Relaxed structures: Fm-3m PrH2(111) on C2/m NbSb2(001)

7 cells of PrH2(111) on 5 of NbSb2(001), with [12-3] along [100]; the film is strained by +1.8% and −1.0% in the plane and −0.1% along its normal. The learned potential PET-MAD placed the film on the substrate, for up to three pairs of terminations. DFT then relaxed up to 6 Å on each side of the interface, with the rest of the substrate held and the rest of the film rigid, and the same atoms of each slab alone.

The interface (56 H, 20 Nb, 28 Pr and 40 Sb atoms), relaxed in r2SCAN+rVV10:
144
Lattice="0 10.2621 0 -9.1446 5.131 0 0 0 40.32" pbc="T T F"
Sb -7.318 5.703 7.203
Sb -3.66 5.703 7.203
Sb -0.002 5.703 7.203
Sb -5.489 10.834 7.203
Sb -1.831 10.834 7.203
Sb -3.659 2.742 7.916
Sb -0.001 2.742 7.916
Sb -5.487 7.873 7.916
Sb -1.83 7.873 7.916
Sb -7.316 13.004 7.916
Nb -1.828 1.734 9.894
Nb -7.315 6.865 9.894
Nb -3.657 6.865 9.894
Nb 0.001 6.865 9.894
Nb -5.486 11.996 9.894
Sb -5.486 4.655 10.445
Sb -1.828 4.656 10.445
Sb -7.315 9.787 10.445
Sb -3.657 9.787 10.445
Sb 0 9.787 10.445
Sb -3.658 2.377 12.075
Sb 0 2.377 12.075
Sb -5.487 7.508 12.075
Sb -1.829 7.508 12.075
Sb -7.316 12.639 12.075
Nb -7.316 5.307 12.655
Nb -3.658 5.307 12.655
Nb 0 5.307 12.655
Nb -5.487 10.438 12.655
Nb -1.829 10.438 12.655
Sb -5.487 4.411 14.64
Sb -1.829 4.411 14.64
Sb -7.316 9.542 14.64
Sb -3.658 9.542 14.64
Sb 0 9.542 14.64
Sb -1.829 1.656 15.154
Sb -7.316 6.787 15.154
Sb -3.658 6.787 15.154
Sb 0 6.787 15.154
Sb -5.487 11.918 15.154
Nb -9.143 5.859 17.143
Nb -5.48 5.856 17.147
Nb -1.827 5.873 17.178
Nb -7.309 11.011 17.234
Nb -3.664 11.016 17.157
Sb -1.809 8.794 17.642
Sb -3.676 3.662 17.653
Sb -0.008 3.688 17.694
Sb -5.463 8.806 17.718
Sb -7.311 13.915 17.66
Sb -1.832 1.444 19.29
Sb -7.305 6.609 19.26
Sb -3.674 6.552 19.318
Nb -5.548 4.388 19.743
Nb -1.887 4.352 19.748
Sb -0.023 6.574 19.654
Sb -5.422 11.598 19.652
Nb -9.143 14.715 19.728
Nb -3.538 9.404 19.781
Nb -7.325 9.455 19.787
H -0.361 10.35 21.428
H -3.432 8.497 21.475
H -5.96 4.821 21.591
H -7.371 8.794 21.624
H -2.126 4.23 21.661
Pr -2.749 2.001 22.287
Pr -7.753 6.383 22.338
Pr -3.904 5.668 22.387
Pr -1.309 8.528 22.446
Pr -6.682 12.939 22.38
Pr -0.023 4.926 22.53
Pr -5.254 9.486 22.503
H -0.48 2.608 23.145
H -4.83 11.654 23.115
H -4.298 3.557 23.205
H -1.836 6.33 23.229
H -5.617 7.171 23.153
H -8.762 12.259 23.223
H -2.94 10.063 23.257
H -7.045 10.743 23.3
H -8.254 14.535 23.263
H -2.613 2 24.755
H -3.921 5.665 24.814
H -7.823 6.395 24.783
H -6.53 12.991 24.797
H -0.013 4.904 24.899
H -1.275 8.609 24.866
H -5.199 9.342 24.89
Pr -0.438 2.685 25.604
Pr -4.355 3.465 25.61
Pr -5.664 7.117 25.603
Pr -3.013 10.034 25.641
Pr -8.242 14.466 25.636
Pr -1.78 6.38 25.652
Pr -6.989 10.75 25.675
H -0.87 0.488 26.427
H -2.201 4.148 26.419
H -6.1 4.899 26.425
H -3.503 7.833 26.435
H -7.429 8.548 26.437
H -4.802 11.493 26.413
H -8.73 12.228 26.427
H -0.457 2.699 27.979
H -4.377 3.432 27.979
H -1.764 6.364 27.979
H -5.683 7.097 27.979
H -3.07 10.029 27.979
H -6.989 10.762 27.979
H -8.296 14.427 27.979
Pr -2.213 4.145 28.829
Pr -6.132 4.878 28.829
Pr -3.519 7.81 28.829
Pr -7.439 8.543 28.829
Pr -0.907 10.742 28.829
Pr -4.826 11.475 28.829
Pr -8.745 12.208 28.829
H -2.66 1.927 29.701
H -0.047 4.859 29.701
H -3.966 5.592 29.701
H -7.885 6.325 29.701
H -1.353 8.524 29.701
H -5.272 9.257 29.701
H -6.579 12.922 29.701
H -2.207 4.14 31.28
H -6.127 4.873 31.28
H -3.514 7.805 31.28
H -7.433 8.538 31.28
H -0.901 10.737 31.28
H -4.82 11.47 31.28
H -8.739 12.203 31.28
Pr -2.661 1.924 32.044
Pr -0.048 4.856 32.044
Pr -3.967 5.588 32.044
Pr -7.886 6.322 32.044
Pr -1.355 8.521 32.044
Pr -5.274 9.254 32.044
Pr -6.58 12.918 32.044
H -0.493 2.636 32.976
H -4.412 3.369 32.976
H -1.8 6.301 32.976
H -5.719 7.034 32.976
H -3.106 9.966 32.976
H -7.025 10.699 32.976
H -8.331 14.364 32.976

The strained slab of Fm-3m PrH2(111) alone (56 H and 28 Pr atoms), relaxed in r2SCAN+rVV10:
84
Lattice="0 10.2621 0 -9.1446 5.131 0 0 0 25.6" pbc="T T F"
H -0.828 0.565 7.183
H -2.134 4.23 7.183
H -6.053 4.963 7.183
H -3.441 7.895 7.183
H -7.36 8.628 7.183
H -4.747 11.56 7.183
H -8.666 12.293 7.183
Pr -2.577 2.017 8.123
Pr -3.883 5.682 8.123
Pr -7.802 6.415 8.123
Pr -1.27 8.614 8.123
Pr -5.189 9.347 8.123
Pr -9.108 10.08 8.123
Pr -6.496 13.012 8.123
H -0.413 2.73 8.8
H -4.332 3.463 8.799
H -1.72 6.394 8.8
H -5.639 7.128 8.8
H -3.026 10.06 8.8
H -6.945 10.793 8.8
H -8.251 14.458 8.8
H -2.585 2.006 10.417
H -3.891 5.671 10.417
H -7.81 6.404 10.417
H -1.278 8.602 10.417
H -5.197 9.335 10.417
H -9.116 10.069 10.417
H -6.504 13.001 10.417
Pr -0.418 2.722 11.225
Pr -4.337 3.455 11.225
Pr -1.724 6.387 11.225
Pr -5.643 7.12 11.225
Pr -3.03 10.052 11.225
Pr -6.949 10.785 11.225
Pr -8.256 14.45 11.225
H -0.866 0.506 12.048
H -2.172 4.171 12.048
H -6.091 4.904 12.048
H -3.479 7.836 12.048
H -7.398 8.569 12.048
H -4.785 11.501 12.048
H -8.704 12.234 12.048
H -0.418 2.705 13.592
H -4.337 3.438 13.592
H -1.725 6.37 13.592
H -5.644 7.103 13.592
H -3.031 10.035 13.592
H -6.95 10.768 13.592
H -8.257 14.433 13.592
Pr -0.868 0.486 14.442
Pr -2.174 4.151 14.442
Pr -6.093 4.884 14.442
Pr -3.48 7.816 14.442
Pr -7.399 8.549 14.442
Pr -4.787 11.481 14.442
Pr -8.706 12.214 14.442
H -2.621 1.933 15.314
H -0.008 4.865 15.314
H -3.927 5.598 15.314
H -7.846 6.331 15.314
H -1.314 8.53 15.314
H -5.233 9.263 15.314
H -6.54 12.928 15.314
H -2.168 4.146 16.893
H -6.087 4.879 16.893
H -3.475 7.811 16.893
H -7.394 8.544 16.893
H -0.862 10.743 16.893
H -4.781 11.476 16.893
H -8.7 12.209 16.893
Pr -2.622 1.93 17.657
Pr -0.009 4.862 17.657
Pr -3.928 5.595 17.657
Pr -7.847 6.327 17.657
Pr -1.315 8.527 17.657
Pr -5.234 9.259 17.657
Pr -6.541 12.925 17.657
H -0.454 2.642 18.589
H -4.373 3.375 18.589
H -1.76 6.307 18.589
H -5.679 7.04 18.589
H -3.067 9.972 18.589
H -6.986 10.705 18.589
H -8.292 14.37 18.589

The interface (56 H, 20 Nb, 28 Pr and 40 Sb atoms), relaxed in r2SCAN+rVV10:
144
Lattice="0 10.2621 0 -9.1446 5.131 0 0 0 40.32" pbc="T T F"
Sb -3.664 2.691 6.697
Sb -0.006 2.691 6.697
Sb -5.493 7.822 6.697
Sb -1.835 7.822 6.697
Sb -7.322 12.953 6.697
Nb -1.83 1.778 8.587
Nb -7.317 6.909 8.587
Nb -3.659 6.909 8.587
Nb -0.002 6.909 8.587
Nb -5.488 12.04 8.587
Sb -5.486 4.676 9.057
Sb -1.829 4.676 9.057
Sb -7.315 9.807 9.057
Sb -3.658 9.807 9.057
Sb 0 9.807 9.057
Sb -3.659 2.406 10.758
Sb -0.001 2.406 10.758
Sb -5.488 7.537 10.758
Sb -1.83 7.537 10.758
Sb -7.317 12.668 10.758
Nb -7.317 5.311 11.308
Nb -3.659 5.311 11.308
Nb -0.001 5.311 11.308
Nb -5.488 10.442 11.308
Nb -1.83 10.442 11.308
Sb -5.487 4.411 13.289
Sb -1.829 4.411 13.289
Sb -7.316 9.542 13.289
Sb -3.658 9.542 13.289
Sb 0 9.542 13.289
Sb -1.829 1.656 13.803
Sb -7.316 6.787 13.803
Sb -3.658 6.787 13.803
Sb 0 6.787 13.803
Sb -5.487 11.918 13.803
Nb -9.131 5.884 15.795
Nb -5.479 5.881 15.807
Nb -1.829 5.878 15.806
Nb -7.332 11.026 15.796
Nb -3.66 11.03 15.793
Sb -5.5 8.817 16.313
Sb -1.815 8.812 16.334
Sb -3.653 3.693 16.397
Sb -0.008 3.689 16.376
Sb -7.304 13.957 16.376
Sb -1.815 1.479 17.942
Sb -3.653 6.548 18.014
Sb -7.302 6.568 17.973
Sb -0.019 6.568 18.011
Sb -5.509 11.733 17.951
Nb -3.669 9.559 18.418
Nb -7.275 9.501 18.513
Nb -0.042 9.546 18.514
Nb -1.824 4.333 18.607
Nb -5.505 4.351 18.594
Sb -8.991 8.567 20.434
Sb -5.34 8.773 20.397
Sb -3.683 3.296 20.464
Sb -1.956 9.217 20.539
Sb -7.445 13.904 20.533
H -1.254 5.554 22.43
H -5.173 6.238 22.45
Pr -8.192 11.294 22.574
Pr -3.034 6.996 22.661
Pr -4.178 10.603 22.741
Pr -6.921 7.7 22.794
Pr -1.658 3.34 22.892
Pr -5.534 4.031 22.933
Pr -0.241 9.893 22.915
H -6.47 9.904 23.184
H -5.987 12.017 23.349
H -0.739 7.625 23.464
H -2.061 11.314 23.451
H -3.388 4.865 23.591
H -7.203 5.52 23.579
H -4.774 8.377 23.59
H -8.72 9.269 23.607
H -9.051 6.999 23.668
H -2.564 9.092 23.804
H -3.835 2.572 24.076
H -7.667 13.574 24.106
H -8.197 11.291 25.016
H -2.966 6.906 25.05
H -4.34 10.578 25.107
H -1.637 3.317 25.234
H -6.871 7.688 25.156
H -0.4 9.913 25.242
H -5.569 4.09 25.273
Pr -0.795 7.646 25.942
Pr -6.068 12.077 25.926
Pr -3.417 4.732 26.002
Pr -7.347 5.454 26.016
Pr -4.702 8.384 25.986
Pr -8.647 9.14 26.004
Pr -2.178 11.343 25.977
H -1.248 5.458 26.723
H -5.183 6.179 26.735
H -9.139 6.907 26.736
H -2.541 9.108 26.739
H -6.461 9.858 26.713
H -3.914 2.507 26.77
H -7.796 13.497 26.771
H -3.447 4.716 28.295
H -7.366 5.449 28.295
H -0.834 7.648 28.295
H -4.753 8.381 28.295
H -8.672 9.114 28.295
H -2.14 11.313 28.295
H -6.059 12.046 28.295
Pr -3.896 2.497 29.145
Pr -1.283 5.429 29.145
Pr -5.202 6.162 29.145
Pr -9.121 6.895 29.145
Pr -2.59 9.094 29.145
Pr -6.509 9.827 29.145
Pr -7.815 13.492 29.145
H -1.73 3.211 30.017
H -5.649 3.944 30.017
H -3.036 6.876 30.017
H -6.955 7.609 30.017
H -0.424 9.808 30.017
H -4.343 10.541 30.017
H -8.262 11.274 30.017
H -3.89 2.491 31.596
H -1.278 5.424 31.596
H -5.197 6.157 31.596
H -9.116 6.89 31.596
H -2.584 9.089 31.596
H -6.503 9.822 31.596
H -7.809 13.487 31.596
Pr -1.731 3.207 32.359
Pr -5.65 3.94 32.359
Pr -3.038 6.872 32.359
Pr -6.957 7.605 32.359
Pr -0.425 9.804 32.359
Pr -4.344 10.537 32.359
Pr -8.263 11.27 32.359
H -3.482 4.653 33.292
H -7.402 5.386 33.292
H -0.87 7.585 33.292
H -4.789 8.318 33.292
H -8.708 9.051 33.292
H -2.176 11.25 33.292
H -6.095 11.983 33.292

The interface (56 H, 20 Nb, 28 Pr and 40 Sb atoms), relaxed in r2SCAN+rVV10:
144
Lattice="0 10.2621 0 -9.1446 5.131 0 0 0 40.32" pbc="T T F"
Nb -3.658 2.561 7.415
Nb 0 2.561 7.415
Nb -5.487 7.692 7.415
Nb -1.829 7.692 7.415
Nb -7.316 12.823 7.415
Sb -7.319 5.531 7.462
Sb -3.661 5.531 7.462
Sb -0.003 5.531 7.462
Sb -5.49 10.662 7.462
Sb -1.832 10.662 7.462
Sb -5.486 3.357 9.368
Sb -1.828 3.357 9.368
Sb -7.315 8.488 9.368
Sb -3.657 8.488 9.368
Sb 0.001 8.488 9.368
Nb 0 1.11 9.817
Nb -5.487 6.242 9.817
Nb -1.829 6.242 9.817
Nb -7.315 11.373 9.817
Nb -3.658 11.373 9.817
Sb -7.316 5.346 11.842
Sb -3.658 5.346 11.842
Sb 0 5.347 11.842
Sb -5.487 10.478 11.842
Sb -1.829 10.478 11.842
Sb -3.658 2.592 12.357
Sb 0 2.592 12.357
Sb -5.487 7.723 12.357
Sb -1.829 7.723 12.357
Sb -7.316 12.854 12.357
Nb -1.829 1.696 14.341
Nb -7.316 6.827 14.341
Nb -3.658 6.827 14.341
Nb 0 6.827 14.341
Nb -5.487 11.958 14.341
Sb -5.509 4.639 14.932
Sb -1.838 4.639 14.89
Sb -7.297 9.767 14.894
Sb -3.645 9.768 14.937
Sb -0.013 9.77 14.957
Sb -3.661 2.388 16.519
Sb -0.003 2.377 16.518
Sb -5.483 7.517 16.529
Sb -1.834 7.529 16.524
Sb -7.314 12.662 16.515
Nb -9.134 10.455 17.05
Nb -3.656 5.32 17.097
Nb -5.487 10.451 17.115
Nb -7.328 5.331 17.163
Nb -1.851 10.454 17.186
Sb -1.79 4.31 18.928
Sb -7.342 9.462 18.947
Sb -5.476 4.392 19.126
Sb -3.733 9.541 19.197
Sb -0.023 9.551 19.257
Sb -3.424 6.638 19.629
Sb -0.03 6.693 19.556
Sb -5.694 11.87 19.615
Sb -1.913 1.628 19.658
Sb -7.205 6.743 19.665
H -3.454 4.117 21.882
H -8.67 8.553 21.89
Pr -1.304 4.92 22.103
Pr -2.523 8.499 22.101
Pr -6.469 9.249 22.071
Pr -7.746 12.899 22.148
Pr -5.194 5.63 22.156
Pr -9.095 6.297 22.199
Pr -3.843 12.109 22.233
H -7.336 4.855 22.259
H -4.718 7.824 22.291
H -0.793 7.055 22.795
H -2.102 10.682 22.772
H -1.698 2.716 23.022
H -5.579 3.391 22.979
H -0.307 9.211 22.999
H -4.262 9.875 22.985
H -8.238 10.631 22.964
H -6.04 11.405 23.013
H -3.041 6.315 23.05
H -6.949 7.116 23.059
H -2.574 8.497 24.523
H -6.488 9.226 24.536
H -1.252 4.84 24.572
H -5.186 5.579 24.596
H -9.092 6.321 24.611
H -3.86 12.187 24.617
H -7.792 12.915 24.554
Pr -1.703 2.648 25.438
Pr -5.618 3.365 25.436
Pr -3.013 6.28 25.441
Pr -6.935 7.038 25.447
Pr -0.398 9.218 25.437
Pr -4.325 9.947 25.432
Pr -8.232 10.68 25.414
H -3.47 4.076 26.197
H -7.388 4.804 26.184
H -0.837 7.001 26.186
H -4.762 7.744 26.183
H -8.687 8.487 26.19
H -2.158 10.665 26.185
H -6.067 11.396 26.194
H -1.724 2.613 27.754
H -5.643 3.346 27.754
H -3.03 6.278 27.754
H -6.949 7.011 27.754
H -0.417 9.21 27.754
H -4.336 9.943 27.754
H -8.255 10.676 27.754
Pr -3.479 4.058 28.604
Pr -7.398 4.791 28.604
Pr -0.866 6.99 28.604
Pr -4.785 7.723 28.604
Pr -8.705 8.456 28.604
Pr -2.173 10.655 28.604
Pr -6.092 11.388 28.604
H -0.007 1.108 29.476
H -1.313 4.773 29.476
H -5.232 5.506 29.476
H -2.619 8.438 29.476
H -6.539 9.171 29.476
H -3.926 12.103 29.476
H -7.845 12.836 29.476
H -3.473 4.054 31.055
H -7.393 4.787 31.055
H -0.861 6.986 31.055
H -4.78 7.719 31.055
H -8.699 8.451 31.055
H -2.167 10.65 31.055
H -6.086 11.383 31.055
Pr -0.008 1.104 31.818
Pr -1.314 4.769 31.818
Pr -5.233 5.502 31.818
Pr -2.621 8.434 31.818
Pr -6.54 9.167 31.818
Pr -3.927 12.099 31.818
Pr -7.846 12.832 31.818
H -1.759 2.55 32.751
H -5.678 3.283 32.751
H -3.066 6.215 32.751
H -6.985 6.948 32.751
H -0.453 9.147 32.751
H -4.372 9.88 32.751
H -8.291 10.613 32.751
